Relaxed structures from a DFT study of gaseous Ru(CO)3(OH2); name: aquatricarbonylruthenium

They can include metastable forms and fragments. An ion may have rearranged or come apart. Learned potentials proposed many of the starting structures.

The neutral form of Ru(CO)3(OH2) (3 C, 2 H, 4 O and 1 Ru atoms, singlet), relaxed in ωB97X-D3(BJ):
10
pbc="F F F"
Ru 0.118 0.374 -0.129
C -1.478 0.673 0.872
O -2.344 0.727 1.619
C 0.95 1.595 0.955
O 1.471 2.374 1.614
C 1.72 -0.658 -0.083
O 2.616 -1.337 0.139
O -0.867 -0.9 -1.645
H -0.404 -1.711 -1.877
H -1.782 -1.136 -1.464

The cation of Ru(CO)3(OH2) (3 C, 2 H, 4 O and 1 Ru atoms, charge +1, doublet), relaxed in ωB97X-D3(BJ):
10
pbc="F F F"
Ru 0.111 0.157 0.142
C -1.633 0.921 0.743
O -2.594 1.375 1.106
C 0.979 1.395 1.268
O 1.499 2.137 1.942
C 1.907 -0.531 -0.391
O 2.934 -0.892 -0.666
O -0.893 -1.271 -1.159
H -1.845 -1.357 -1.277
H -0.464 -1.936 -1.708

The anion of Ru(CO)3(OH2) (3 C, 2 H, 4 O and 1 Ru atoms, charge -1, doublet), relaxed in ωB97X-D3(BJ):
10
pbc="F F F"
Ru 0.653 1.281 -0.165
C -1.225 1.369 -0.264
O -2.375 1.172 -0.27
C 0.739 0.723 1.582
O 0.771 0.321 2.671
C 2.017 0.147 -0.825
O 2.745 -0.698 -1.15
O -1.074 -1.841 -0.578
H -0.379 -1.161 -0.508
H -1.874 -1.313 -0.493

The neutral form of Ru(CO)2(OH2) (2 C, 2 H, 3 O and 1 Ru atoms, singlet), relaxed in ωB97X-D3(BJ):
8
pbc="F F F"
Ru 0.094 -0.141 -0.616
C 0.571 1.268 -1.662
O 0.872 2.159 -2.325
C 0.063 1.044 0.714
O 0.041 1.805 1.583
O -0.467 -2.006 0.397
H 0.16 -2.209 1.101
H -1.335 -1.92 0.808

The cation of Ru(CO)2(OH2) (2 C, 2 H, 3 O and 1 Ru atoms, charge +1, doublet), relaxed in ωB97X-D3(BJ):
8
pbc="F F F"
Ru 0.106 -0.163 -0.547
C 0.673 1.112 -1.825
O 1.012 1.875 -2.584
C 0.062 1.226 0.672
O 0.035 2.072 1.422
O -0.515 -1.84 0.652
H 0.057 -2.283 1.291
H -1.429 -1.999 0.919

The anion of Ru(CO)2(OH2) (2 C, 2 H, 3 O and 1 Ru atoms, charge -1, doublet), relaxed in ωB97X-D3(BJ):
8
pbc="F F F"
Ru -0.348 0.015 -0.558
C 0.889 0.493 0.661
O 1.761 0.951 1.305
C 0.214 1.227 -1.771
O 0.686 2.056 -2.454
O -1.37 -1.726 0.716
H -1.396 -1.014 1.377
H -0.436 -2.003 0.723
